Relaxed crystal structures

Y3Ni6Zn5 (Immm), relaxed in r2SCAN:
{"group": "Immm", "cell": {"a": 4.121, "b": 8.745, "c": 12.042}, "sites": [["Y", "2a", 0, 0, 0], ["Y", "4i", 0, 0, 0.3187], ["Ni", "4h", 0, 0.2101, 0.5], ["Ni", "8l", 0, 0.2738, 0.1099], ["Zn", "2d", 0.5, 0, 0.5], ["Zn", "8l", 0, 0.3422, 0.318]]}

PrNiZn (P-62m), relaxed in r2SCAN:
{"group": "P-62m", "cell": {"a": 7.193, "c": 3.866}, "sites": [["Pr", "3f", 0.416, 0, 0], ["Ni", "1a", 0, 0, 0], ["Ni", "2d", "1/3", "2/3", 0.5], ["Zn", "3g", 0.7724, 0, 0.5]]}

CaNiZn (P-62m), relaxed in r2SCAN:
{"group": "P-62m", "cell": {"a": 6.835, "c": 3.996}, "sites": [["Ca", "3f", 0.414, 0, 0], ["Ni", "1a", 0, 0, 0], ["Ni", "2d", "1/3", "2/3", 0.5], ["Zn", "3g", 0.7631, 0, 0.5]]}
